Relaxed structures from a DFT study of H at the Σ13 (431)[-111] symmetric tilt grain boundary in fcc Cu

They can include metastable forms and reference structures, such as a clean host or a free molecule. Learned potentials proposed many of the starting structures, and made any amorphous part.

A periodic cell (204 Cu and 1 H atoms), relaxed in r2SCAN with the first 30 atoms held:
205
Lattice="8.2576 5.2632 0 -2.0644 10.5264 0 0 0 24.3957" pbc="T T T"
Cu -0.011 1.46 0
Cu 4.099 2.841 0
Cu 1.796 4.2 0
Cu 4.048 5.269 0
Cu 2.053 6.723 0
Cu -0.03 8.105 0
Cu 6.164 8.105 0
Cu 3.86 9.463 0
Cu -0.081 10.531 0
Cu 6.112 10.532 0
Cu 4.118 11.986 0
Cu 5.925 14.727 0
Cu 0.014 5.767 1.167
Cu 6.208 5.767 1.167
Cu 2.079 11.029 1.167
Cu 2.089 2.034 1.319
Cu 4.154 7.297 1.319
Cu 6.218 12.56 1.319
Cu -0.046 3.351 1.593
Cu 2.018 8.614 1.593
Cu 4.084 13.877 1.593
Cu -0.046 3.351 22.803
Cu 2.018 8.614 22.803
Cu 4.084 13.877 22.803
Cu 2.089 2.034 23.076
Cu 4.154 7.297 23.076
Cu 6.218 12.56 23.076
Cu 0.014 5.767 23.229
Cu 6.208 5.767 23.229
Cu 2.079 11.029 23.229
Cu 4.128 4.702 2.21
Cu -0.001 9.963 2.211
Cu 6.193 9.966 2.212
Cu 0.049 0.9 2.389
Cu 2.114 6.164 2.39
Cu 4.178 11.427 2.391
Cu 0.01 7.599 2.752
Cu 6.204 7.601 2.751
Cu 2.075 12.864 2.751
Cu 2.028 3.758 3.069
Cu 4.093 9.021 3.072
Cu 6.157 14.283 3.07
Cu 0.014 5.148 3.513
Cu 6.207 5.149 3.511
Cu 2.078 10.412 3.512
Cu 2.08 1.337 3.797
Cu 4.144 6.601 3.801
Cu 6.209 11.863 3.803
Cu -0.003 2.73 4.133
Cu 2.061 7.993 4.135
Cu 4.126 13.257 4.133
Cu 4.112 4.137 4.558
Cu -0.017 9.396 4.561
Cu 6.178 9.399 4.565
Cu 0.007 0.305 4.857
Cu 2.073 5.569 4.862
Cu 4.136 10.832 4.864
Cu 0.006 6.982 5.21
Cu 6.199 6.986 5.208
Cu 2.071 12.248 5.207
Cu 2.05 3.135 5.561
Cu 4.115 8.398 5.568
Cu 6.18 13.66 5.565
Cu -0.008 4.541 5.934
Cu 6.186 4.543 5.928
Cu 2.057 9.804 5.931
Cu -0.006 11.241 6.25
Cu 4.127 5.981 6.258
Cu 6.189 11.242 6.263
Cu 0.001 2.124 6.618
Cu 2.068 7.388 6.623
Cu 4.133 12.651 6.62
Cu 4.115 3.54 6.97
Cu -0.016 8.795 6.977
Cu 6.176 8.798 6.986
Cu 2.046 4.952 7.327
Cu 4.112 10.214 7.333
Cu 6.171 15.477 7.322
Cu 0.007 6.385 7.631
Cu 6.197 6.386 7.628
Cu 2.068 11.647 7.624
Cu 2.055 2.53 8.039
Cu 4.121 7.791 8.057
Cu 6.19 13.055 8.057
Cu -0.026 3.922 8.395
Cu 2.039 9.183 8.391
Cu 4.112 14.448 8.388
Cu 4.105 5.373 8.68
Cu -0.036 10.627 8.664
Cu 6.171 10.633 8.684
Cu 0.013 1.501 9.107
Cu 2.09 6.761 9.112
Cu 4.157 12.027 9.114
Cu 4.117 2.938 9.402
Cu -0.015 8.189 9.442
Cu 6.166 8.183 9.445
Cu 2.005 4.365 9.806
Cu 4.07 9.618 9.812
Cu 6.14 14.888 9.806
Cu -0.007 5.826 9.987
Cu 6.182 5.812 9.982
Cu 2.057 11.074 9.967
Cu 2.049 1.934 10.536
Cu 4.168 7.151 10.598
Cu 6.231 12.435 10.593
Cu -0.043 3.222 10.881
Cu 2.04 8.461 10.876
Cu 4.096 13.74 10.877
Cu 4.105 4.732 11.033
Cu -0.023 10.016 11.037
Cu 6.179 10.017 11.033
H 1.274 11.66 11.408
Cu 0.255 1.055 12.234
Cu 2.06 3.782 12.208
Cu 6.262 5.24 12.195
Cu 0.079 5.252 12.2
Cu 2.333 6.304 12.196
Cu 0.028 7.68 12.189
Cu 6.221 7.664 12.201
Cu 4.162 9.032 12.196
Cu 2.222 10.472 12.216
Cu 4.447 11.585 12.227
Cu 6.204 14.322 12.199
Cu 2.104 12.95 12.284
Cu 4.109 4.747 13.37
Cu -0.011 10 13.382
Cu 6.186 10.012 13.37
Cu -0.034 3.224 13.526
Cu 2.036 8.467 13.521
Cu 4.116 13.754 13.531
Cu 4.168 7.156 13.799
Cu 6.251 12.436 13.807
Cu 2.076 1.906 13.855
Cu 0.001 5.815 14.415
Cu 6.191 5.817 14.41
Cu 2.048 11.077 14.428
Cu 2.011 4.354 14.598
Cu 4.069 9.62 14.578
Cu 6.143 14.886 14.596
Cu 4.114 2.917 14.962
Cu -0.009 8.175 14.97
Cu 6.171 8.182 14.957
Cu 0.019 1.5 15.289
Cu 2.096 6.757 15.279
Cu 4.157 12.023 15.271
Cu 4.11 5.369 15.718
Cu -0.026 10.63 15.726
Cu 6.17 10.633 15.715
Cu -0.025 3.92 16.008
Cu 2.042 9.18 16.009
Cu 4.107 14.448 16.008
Cu 4.122 7.792 16.337
Cu 6.187 13.053 16.341
Cu 2.058 2.529 16.356
Cu 0.006 6.379 16.77
Cu 6.198 6.383 16.767
Cu 2.071 11.646 16.774
Cu 2.048 4.95 17.069
Cu 4.111 10.214 17.061
Cu 6.174 15.476 17.073
Cu 4.114 3.535 17.417
Cu -0.017 8.796 17.42
Cu 6.176 8.797 17.415
Cu 0.004 2.122 17.777
Cu 2.069 7.383 17.773
Cu 4.134 12.648 17.77
Cu 4.128 5.98 18.137
Cu -0.003 11.24 18.144
Cu 6.191 11.24 18.136
Cu -0.007 4.538 18.466
Cu 6.186 4.539 18.466
Cu 2.058 9.802 18.465
Cu 2.051 3.134 18.836
Cu 4.116 8.397 18.828
Cu 6.179 13.657 18.831
Cu 0.008 6.981 19.187
Cu 6.201 6.982 19.186
Cu 2.073 12.247 19.189
Cu 0.009 0.303 19.538
Cu 2.075 5.568 19.536
Cu 4.138 10.831 19.533
Cu 4.114 4.136 19.834
Cu -0.015 9.395 19.836
Cu 6.178 9.397 19.834
Cu -0.002 2.727 20.265
Cu 2.064 7.991 20.262
Cu 4.127 13.254 20.262
Cu 2.082 1.334 20.597
Cu 4.146 6.598 20.594
Cu 6.21 11.86 20.595
Cu 0.015 5.147 20.884
Cu 6.208 5.147 20.884
Cu 2.079 10.41 20.883
Cu 2.029 3.758 21.329
Cu 4.093 9.02 21.325
Cu 6.157 14.282 21.326
Cu 0.01 7.598 21.644
Cu 6.204 7.599 21.643
Cu 2.075 12.863 21.645
Cu 0.05 0.898 22.008
Cu 2.114 6.163 22.006
Cu 4.178 11.426 22.006
Cu 4.129 4.701 22.185
Cu -0.001 9.962 22.186
Cu 6.193 9.962 22.185

A periodic cell (204 Cu and 1 H atoms), relaxed in r2SCAN with the first 30 atoms held:
205
Lattice="8.2576 5.2632 0 -2.0644 10.5264 0 0 0 24.3957" pbc="T T T"
Cu -0.011 1.46 0
Cu 4.099 2.841 0
Cu 1.796 4.2 0
Cu 4.048 5.269 0
Cu 2.053 6.723 0
Cu -0.03 8.105 0
Cu 6.164 8.105 0
Cu 3.86 9.463 0
Cu -0.081 10.531 0
Cu 6.112 10.532 0
Cu 4.118 11.986 0
Cu 5.925 14.727 0
Cu 0.014 5.767 1.167
Cu 6.208 5.767 1.167
Cu 2.079 11.029 1.167
Cu 2.089 2.034 1.319
Cu 4.154 7.297 1.319
Cu 6.218 12.56 1.319
Cu -0.046 3.351 1.593
Cu 2.018 8.614 1.593
Cu 4.084 13.877 1.593
Cu -0.046 3.351 22.803
Cu 2.018 8.614 22.803
Cu 4.084 13.877 22.803
Cu 2.089 2.034 23.076
Cu 4.154 7.297 23.076
Cu 6.218 12.56 23.076
Cu 0.014 5.767 23.229
Cu 6.208 5.767 23.229
Cu 2.079 11.029 23.229
Cu 4.125 4.698 2.209
Cu -0.002 9.961 2.211
Cu 6.191 9.961 2.211
Cu 0.049 0.897 2.387
Cu 2.112 6.163 2.391
Cu 4.176 11.422 2.39
Cu 0.009 7.598 2.753
Cu 6.203 7.597 2.751
Cu 2.073 12.86 2.751
Cu 2.025 3.755 3.068
Cu 4.091 9.016 3.073
Cu 6.156 14.279 3.07
Cu 0.012 5.146 3.513
Cu 6.204 5.143 3.509
Cu 2.075 10.407 3.514
Cu 2.078 1.332 3.803
Cu 4.142 6.595 3.801
Cu 6.207 11.856 3.8
Cu -0.005 2.726 4.13
Cu 2.059 7.989 4.139
Cu 4.123 13.248 4.132
Cu 4.108 4.128 4.56
Cu -0.018 9.393 4.565
Cu 6.172 9.39 4.563
Cu 0.005 0.298 4.853
Cu 2.07 5.564 4.863
Cu 4.133 10.823 4.863
Cu 0.004 6.981 5.212
Cu 6.195 6.977 5.203
Cu 2.068 12.241 5.21
Cu 2.049 3.13 5.561
Cu 4.111 8.387 5.572
Cu 6.175 13.649 5.562
Cu -0.013 4.533 5.929
Cu 6.178 4.529 5.923
Cu 2.055 9.796 5.936
Cu 4.119 5.97 6.259
Cu -0.008 11.235 6.265
Cu 6.186 11.232 6.259
Cu 0 2.116 6.61
Cu 2.064 7.378 6.632
Cu 4.128 12.636 6.622
Cu 4.109 3.525 6.98
Cu -0.021 8.791 6.988
Cu 6.169 8.788 6.984
Cu 2.035 4.944 7.33
Cu 4.105 10.203 7.333
Cu 6.161 15.463 7.308
Cu 0.002 6.371 7.624
Cu 6.188 6.375 7.616
Cu 2.066 11.639 7.635
Cu 2.057 2.529 8.043
Cu 4.114 7.776 8.067
Cu 6.185 13.042 8.052
Cu -0.036 3.906 8.39
Cu 2.033 9.171 8.402
Cu 4.092 14.43 8.382
Cu 4.082 5.352 8.675
Cu -0.022 10.625 8.681
Cu 6.162 10.624 8.681
Cu -0.01 1.517 9.078
Cu 2.088 6.742 9.14
Cu 4.158 12.018 9.121
Cu 4.092 2.904 9.45
Cu -0.014 8.148 9.439
Cu 6.168 8.174 9.455
Cu 1.982 4.318 9.807
Cu 4.073 9.604 9.803
Cu 6.112 14.852 9.791
Cu -0.021 5.79 9.969
Cu 6.144 5.801 9.952
Cu 2.073 11.073 9.989
H -1.033 11.062 10.138
Cu 4.162 7.165 10.626
Cu 6.236 12.43 10.612
Cu 2.095 1.893 10.687
Cu -0.052 3.193 10.923
Cu 2.034 8.483 10.887
Cu 4.088 13.744 10.871
Cu 4.075 4.749 11.027
Cu 6.162 10.014 11.034
Cu -0.01 9.961 11.055
Cu 2.059 3.824 12.213
Cu 0.061 5.276 12.185
Cu 6.227 5.254 12.164
Cu 2.321 6.334 12.246
Cu 0.021 7.694 12.225
Cu 6.211 7.689 12.243
Cu 4.132 9.072 12.205
Cu 2.136 10.528 12.204
Cu 4.392 11.596 12.223
Cu 2.086 12.956 12.202
Cu 6.179 14.32 12.207
Cu 0.16 1.034 12.588
Cu 4.111 4.77 13.369
Cu 0 10.033 13.388
Cu 6.172 10.043 13.368
Cu 2.041 8.507 13.533
Cu 4.098 13.768 13.523
Cu -0.018 3.296 13.557
Cu 2.14 1.941 13.811
Cu 4.174 7.186 13.809
Cu 6.239 12.448 13.815
Cu 0.012 5.837 14.407
Cu 6.217 5.842 14.383
Cu 2.08 11.103 14.419
Cu 2.03 4.382 14.611
Cu 4.084 9.637 14.597
Cu 6.155 14.9 14.595
Cu 4.131 2.943 14.967
Cu -0.006 8.196 14.969
Cu 6.184 8.206 14.962
Cu 0.049 1.525 15.272
Cu 2.106 6.782 15.283
Cu 4.173 12.046 15.279
Cu 4.132 5.393 15.714
Cu 6.186 10.649 15.719
Cu -0.005 10.653 15.727
Cu -0.01 3.944 16.02
Cu 6.187 3.944 16.003
Cu 2.051 9.203 16.01
Cu 2.073 2.547 16.348
Cu 4.134 7.809 16.345
Cu 6.199 13.072 16.345
Cu 0.019 6.398 16.769
Cu 6.216 6.399 16.755
Cu 2.084 11.665 16.771
Cu 2.065 4.971 17.073
Cu 4.124 10.231 17.069
Cu 6.19 15.494 17.068
Cu 4.127 3.554 17.418
Cu -0.005 8.813 17.419
Cu 6.188 8.811 17.419
Cu 0.016 2.135 17.772
Cu 2.08 7.401 17.775
Cu 4.145 12.665 17.773
Cu 4.141 5.995 18.137
Cu 0.01 11.257 18.142
Cu 6.203 11.255 18.138
Cu 0.005 4.553 18.468
Cu 6.199 4.555 18.462
Cu 2.068 9.817 18.466
Cu 2.061 3.147 18.833
Cu 4.125 8.411 18.833
Cu 6.189 13.672 18.833
Cu 0.018 6.995 19.187
Cu 6.211 6.994 19.183
Cu 2.082 12.26 19.188
Cu 0.019 0.315 19.535
Cu 2.084 5.58 19.537
Cu 4.147 10.843 19.536
Cu 4.123 4.146 19.833
Cu -0.007 9.407 19.835
Cu 6.186 9.408 19.834
Cu 0.005 2.737 20.263
Cu 2.069 8.002 20.264
Cu 4.134 13.266 20.262
Cu 2.088 1.345 20.595
Cu 4.153 6.609 20.593
Cu 6.216 11.871 20.594
Cu 0.021 5.156 20.884
Cu 6.215 5.157 20.882
Cu 2.085 10.421 20.883
Cu 2.034 3.764 21.329
Cu 4.097 9.028 21.329
Cu 6.162 14.29 21.33
Cu 0.013 7.605 21.645
Cu 6.207 7.605 21.643
Cu 2.079 12.87 21.646
Cu 0.052 0.905 22.006
Cu 2.117 6.169 22.006
Cu 4.181 11.432 22.005
Cu 4.134 4.709 22.182
Cu 0.005 9.971 22.183
Cu 6.198 9.971 22.183

A slab (204 Cu and 1 H atoms), relaxed in r2SCAN with the first 30 atoms held:
205
Lattice="8.2576 5.2632 0 -2.0644 10.5264 0 0 0 36.46" pbc="T T F"
Cu -0.029 3.389 15.951
Cu 2.035 8.652 15.951
Cu 4.101 13.914 15.951
Cu 2.105 2.071 16.213
Cu 4.17 7.334 16.213
Cu 6.234 12.597 16.213
Cu 0.033 5.803 16.358
Cu 6.226 5.803 16.358
Cu 2.098 11.066 16.358
Cu -0.005 1.479 17.526
Cu 4.051 5.285 17.508
Cu 2.059 6.742 17.526
Cu -0.078 10.548 17.508
Cu 6.115 10.548 17.508
Cu 4.125 12.004 17.526
Cu 4.105 2.859 17.551
Cu 1.799 4.215 17.596
Cu -0.025 8.122 17.551
Cu 6.169 8.122 17.551
Cu 3.864 9.479 17.596
Cu 5.928 14.742 17.596
Cu 0.005 5.762 18.693
Cu 6.199 5.762 18.693
Cu 2.071 11.025 18.693
Cu 2.086 2.026 18.859
Cu 4.151 7.29 18.859
Cu 6.215 12.553 18.859
Cu -0.052 3.346 19.14
Cu 2.012 8.609 19.14
Cu 4.077 13.871 19.14
Cu 4.168 4.812 6.5
Cu 0.04 10.076 6.5
Cu 6.233 10.076 6.5
Cu 0.013 3.403 6.797
Cu 2.078 8.666 6.798
Cu 4.142 13.929 6.797
Cu 2.068 1.976 7.096
Cu 4.133 7.239 7.096
Cu 6.197 12.502 7.096
Cu 0.014 5.823 7.393
Cu 6.208 5.823 7.393
Cu 2.079 11.086 7.394
Cu 2.069 4.394 7.724
Cu 4.133 9.658 7.725
Cu 6.198 14.921 7.724
Cu 4.124 2.95 8.061
Cu -0.005 8.213 8.06
Cu 6.189 8.213 8.061
Cu -0.002 1.539 8.404
Cu 2.062 6.802 8.405
Cu 4.127 12.066 8.405
Cu 4.124 5.418 8.816
Cu -0.005 10.681 8.816
Cu 6.188 10.681 8.816
Cu 0.011 3.99 9.158
Cu 6.204 3.99 9.157
Cu 2.075 9.253 9.159
Cu 2.072 2.584 9.514
Cu 4.136 7.848 9.514
Cu 6.2 13.111 9.514
Cu 0.022 6.427 9.844
Cu 6.215 6.427 9.844
Cu 2.086 11.69 9.844
Cu 2.08 5.011 10.208
Cu 4.144 10.274 10.208
Cu 6.209 15.537 10.207
Cu 4.139 3.584 10.53
Cu 0.01 8.847 10.53
Cu 6.203 8.847 10.531
Cu 0.018 2.172 10.908
Cu 2.082 7.435 10.909
Cu 4.146 12.698 10.908
Cu 4.153 6.025 11.25
Cu 0.024 11.288 11.251
Cu 6.218 11.289 11.251
Cu 0.02 4.596 11.589
Cu 6.214 4.596 11.588
Cu 2.085 9.859 11.589
Cu 2.073 3.186 11.972
Cu 4.137 8.449 11.972
Cu 6.202 13.713 11.972
Cu 0.03 7.029 12.298
Cu 6.223 7.03 12.297
Cu 2.094 12.293 12.297
Cu 0.038 0.355 12.669
Cu 2.103 5.617 12.67
Cu 4.167 10.881 12.669
Cu 4.14 4.179 12.953
Cu 0.011 9.442 12.953
Cu 6.204 9.443 12.953
Cu 0.018 2.779 13.398
Cu 2.082 8.042 13.399
Cu 4.146 13.306 13.398
Cu 2.106 1.384 13.715
Cu 4.171 6.647 13.715
Cu 6.235 11.911 13.715
Cu 0.046 5.196 14.009
Cu 6.239 5.196 14.009
Cu 2.11 10.46 14.009
Cu 2.051 3.8 14.466
Cu 4.116 9.064 14.467
Cu 6.18 14.327 14.467
Cu 0.029 7.641 14.772
Cu 6.223 7.642 14.772
Cu 2.094 12.904 14.771
Cu 0.074 0.947 15.132
Cu 2.139 6.209 15.132
Cu 4.203 11.473 15.132
Cu 4.161 4.747 15.293
Cu 0.032 10.011 15.293
Cu 6.226 10.011 15.293
Cu 4.115 4.695 19.725
Cu -0.014 9.957 19.724
Cu 6.179 9.959 19.726
Cu 0.04 0.893 19.913
Cu 2.104 6.155 19.913
Cu 4.169 11.422 19.915
Cu 0.001 7.591 20.293
Cu 6.195 7.593 20.293
Cu 2.067 12.856 20.29
Cu 2.022 3.751 20.604
Cu 4.086 9.017 20.6
Cu 6.149 14.279 20.6
Cu 0.004 5.144 21.043
Cu 6.196 5.146 21.045
Cu 2.068 10.41 21.044
Cu 2.071 1.326 21.337
Cu 4.136 6.59 21.337
Cu 6.2 11.853 21.339
Cu -0.01 2.722 21.667
Cu 2.054 7.987 21.665
Cu 4.118 13.25 21.675
Cu 4.109 4.129 22.088
Cu -0.019 9.393 22.087
Cu 6.173 9.393 22.09
Cu 0.003 0.3 22.384
Cu 2.068 5.565 22.383
Cu 4.132 10.829 22.383
Cu -0.004 6.976 22.757
Cu 6.189 6.977 22.76
Cu 2.061 12.243 22.756
Cu 2.047 3.13 23.091
Cu 4.109 8.396 23.087
Cu 6.174 13.658 23.088
Cu -0.011 4.541 23.462
Cu 6.179 4.543 23.464
Cu 2.054 9.808 23.461
Cu 4.121 5.968 23.8
Cu -0.008 11.233 23.799
Cu 6.184 11.232 23.801
Cu -0.009 2.121 24.143
Cu 2.053 7.386 24.138
Cu 4.117 12.644 24.159
Cu 4.113 3.538 24.519
Cu -0.018 8.798 24.511
Cu 6.175 8.799 24.516
Cu 2.05 4.954 24.844
Cu 4.116 10.222 24.846
Cu 6.175 15.481 24.846
Cu -0.014 6.371 25.204
Cu 6.182 6.372 25.21
Cu 2.054 11.638 25.202
Cu 4.11 7.785 25.549
Cu 2.048 2.522 25.56
Cu 6.169 13.047 25.553
Cu -0.02 3.94 25.913
Cu 6.175 3.937 25.914
Cu 2.044 9.205 25.905
Cu -0.026 10.626 26.248
Cu 4.111 5.371 26.263
Cu 6.172 10.627 26.255
Cu -0.012 1.519 26.607
Cu 2.055 6.779 26.594
Cu 4.114 12.033 26.648
Cu -0.032 8.197 26.942
Cu 4.108 2.936 26.951
Cu 6.167 8.195 26.95
Cu 2.046 4.346 27.288
Cu 4.104 9.605 27.284
Cu 6.177 14.871 27.29
Cu -0.03 5.774 27.634
Cu 6.157 5.763 27.639
Cu 2.019 11.032 27.626
Cu 2.031 1.889 28.059
Cu 4.097 7.181 28.071
Cu 6.161 12.416 28.059
Cu -0.029 3.301 28.391
Cu 2.023 8.564 28.358
Cu 4.094 13.829 28.396
Cu 4.103 4.76 28.734
Cu -0.011 10.019 28.742
Cu 6.183 10.002 28.709
Cu -0.019 0.91 29.055
Cu 2.049 6.185 29.051
Cu 4.133 11.456 29.144
Cu 2.02 12.87 29.348
Cu -0.018 7.602 29.357
Cu 6.167 7.588 29.358
Cu 2.043 3.77 29.654
Cu 4.125 9.035 29.69
Cu 6.18 14.285 29.653
Cu 0.012 5.172 29.95
Cu 6.206 5.162 29.959
Cu 2.076 10.418 29.96
H 3.669 10.469 30.548

A slab (203 Cu and 1 H atoms), relaxed in r2SCAN with the first 30 atoms held:
204
Lattice="8.2576 5.2632 0 -2.0644 10.5264 0 0 0 36.46" pbc="T T F"
Cu -0.029 3.389 15.951
Cu 2.035 8.652 15.951
Cu 4.101 13.914 15.951
Cu 2.105 2.071 16.213
Cu 4.17 7.334 16.213
Cu 6.234 12.597 16.213
Cu 0.033 5.803 16.358
Cu 6.226 5.803 16.358
Cu 2.098 11.066 16.358
Cu -0.005 1.479 17.526
Cu 4.051 5.285 17.508
Cu 2.059 6.742 17.526
Cu -0.078 10.548 17.508
Cu 6.115 10.548 17.508
Cu 4.125 12.004 17.526
Cu 4.105 2.859 17.551
Cu 1.799 4.215 17.596
Cu -0.025 8.122 17.551
Cu 6.169 8.122 17.551
Cu 3.864 9.479 17.596
Cu 5.928 14.742 17.596
Cu 0.005 5.762 18.693
Cu 6.199 5.762 18.693
Cu 2.071 11.025 18.693
Cu 2.086 2.026 18.859
Cu 4.151 7.29 18.859
Cu 6.215 12.553 18.859
Cu -0.052 3.346 19.14
Cu 2.012 8.609 19.14
Cu 4.077 13.871 19.14
Cu 4.17 4.81 6.499
Cu 0.04 10.073 6.501
Cu 6.234 10.074 6.499
Cu 0.014 3.4 6.796
Cu 2.079 8.663 6.797
Cu 4.143 13.927 6.796
Cu 2.069 1.974 7.097
Cu 4.133 7.237 7.096
Cu 6.198 12.501 7.095
Cu 0.016 5.821 7.392
Cu 6.208 5.82 7.393
Cu 2.08 11.084 7.394
Cu 2.07 4.392 7.723
Cu 4.134 9.656 7.724
Cu 6.198 14.919 7.724
Cu 4.126 2.948 8.06
Cu -0.004 8.211 8.061
Cu 6.19 8.211 8.061
Cu -0.001 1.537 8.404
Cu 2.063 6.8 8.404
Cu 4.128 12.063 8.404
Cu 4.125 5.415 8.816
Cu -0.005 10.679 8.817
Cu 6.189 10.679 8.816
Cu 0.012 3.988 9.157
Cu 6.205 3.987 9.157
Cu 2.076 9.251 9.158
Cu 2.072 2.582 9.514
Cu 4.137 7.845 9.514
Cu 6.201 13.109 9.514
Cu 0.023 6.425 9.843
Cu 6.216 6.425 9.844
Cu 2.087 11.688 9.843
Cu 2.081 5.008 10.207
Cu 4.145 10.272 10.208
Cu 6.209 15.535 10.208
Cu 4.14 3.582 10.53
Cu 0.011 8.845 10.531
Cu 6.204 8.845 10.53
Cu 0.019 2.169 10.907
Cu 2.083 7.433 10.908
Cu 4.147 12.696 10.908
Cu 4.154 6.023 11.251
Cu 0.025 11.286 11.251
Cu 6.218 11.286 11.25
Cu 0.021 4.594 11.588
Cu 6.214 4.594 11.589
Cu 2.085 9.857 11.588
Cu 2.074 3.184 11.972
Cu 4.138 8.447 11.972
Cu 6.202 13.71 11.971
Cu 0.03 7.027 12.297
Cu 6.224 7.027 12.297
Cu 2.095 12.291 12.296
Cu 0.039 0.353 12.67
Cu 2.103 5.616 12.669
Cu 4.168 10.879 12.669
Cu 4.14 4.178 12.952
Cu 0.011 9.441 12.954
Cu 6.205 9.441 12.953
Cu 0.018 2.778 13.397
Cu 2.082 8.041 13.397
Cu 4.147 13.304 13.397
Cu 2.107 1.382 13.716
Cu 4.171 6.646 13.716
Cu 6.236 11.909 13.716
Cu 0.046 5.194 14.009
Cu 6.239 5.195 14.01
Cu 2.11 10.458 14.009
Cu 2.052 3.799 14.466
Cu 4.116 9.063 14.466
Cu 6.18 14.326 14.467
Cu 0.03 7.64 14.771
Cu 6.223 7.64 14.771
Cu 2.094 12.903 14.77
Cu 0.074 0.946 15.132
Cu 2.139 6.209 15.131
Cu 4.203 11.472 15.131
Cu 4.161 4.746 15.293
Cu 0.032 10.009 15.294
Cu 6.226 10.009 15.293
Cu 4.116 4.698 19.724
Cu -0.013 9.958 19.723
Cu 6.179 9.956 19.724
Cu 0.04 0.893 19.916
Cu 2.105 6.156 19.912
Cu 4.17 11.42 19.915
Cu 0.002 7.591 20.292
Cu 6.195 7.591 20.293
Cu 2.067 12.856 20.291
Cu 2.023 3.754 20.604
Cu 4.086 9.015 20.602
Cu 6.151 14.28 20.597
Cu 0.004 5.144 21.043
Cu 6.198 5.146 21.045
Cu 2.07 10.41 21.044
Cu 2.073 1.327 21.336
Cu 4.136 6.588 21.347
Cu 6.203 11.851 21.338
Cu -0.009 2.722 21.667
Cu 2.054 7.986 21.663
Cu 4.119 13.25 21.667
Cu 4.113 4.131 22.088
Cu -0.017 9.393 22.085
Cu 6.176 9.391 22.09
Cu 0.004 0.299 22.387
Cu 2.069 5.567 22.383
Cu 4.134 10.829 22.383
Cu 0 6.974 22.757
Cu 6.189 6.975 22.759
Cu 2.062 12.243 22.757
Cu 2.048 3.133 23.088
Cu 4.11 8.396 23.086
Cu 6.177 13.657 23.084
Cu -0.008 4.541 23.462
Cu 6.185 4.543 23.466
Cu 2.057 9.805 23.462
Cu 4.122 5.964 23.819
Cu -0.007 11.232 23.795
Cu 6.189 11.232 23.801
Cu -0.011 2.119 24.14
Cu 2.057 7.388 24.142
Cu 4.12 12.651 24.144
Cu 4.117 3.538 24.517
Cu -0.014 8.795 24.506
Cu 6.174 8.793 24.516
Cu 2.059 4.958 24.843
Cu 4.12 10.221 24.843
Cu 6.182 15.479 24.849
Cu -0.006 6.368 25.204
Cu 6.178 6.364 25.215
Cu 2.055 11.633 25.202
Cu 4.114 7.784 25.55
Cu 2.047 2.521 25.551
Cu 6.179 13.051 25.553
Cu -0.022 3.936 25.906
Cu 6.177 3.946 25.916
Cu 2.05 9.21 25.913
Cu -0.016 10.619 26.244
Cu 4.122 5.355 26.306
Cu 6.179 10.623 26.256
Cu -0.026 1.514 26.593
Cu 2.059 6.783 26.594
Cu 4.118 12.043 26.598
Cu 4.111 2.933 26.947
Cu -0.017 8.199 26.945
Cu 6.176 8.184 26.952
Cu 2.038 4.343 27.274
Cu 4.112 9.604 27.278
Cu 6.169 14.876 27.291
Cu -0.029 5.765 27.634
Cu 2.029 11.049 27.648
Cu 6.164 5.736 27.725
Cu 2.025 1.89 28.02
Cu 6.165 12.41 28.048
Cu 4.106 7.148 28.051
Cu -0.01 3.303 28.397
Cu 2.038 8.573 28.376
Cu 4.119 13.847 28.371
Cu -0.013 10.023 28.732
Cu 6.171 10.019 28.727
Cu 4.131 4.753 28.789
Cu -0.02 0.901 29.014
Cu 2.043 6.191 29.031
Cu 4.11 11.446 29.043
Cu 6.178 7.616 29.327
Cu -0.01 7.592 29.359
Cu 2.045 12.847 29.386
Cu 4.117 9.021 29.643
Cu 6.209 14.27 29.613
Cu 2.058 3.761 29.673
Cu 0.021 5.164 29.948
Cu 2.089 10.415 29.956
H 3.684 3.773 30.19
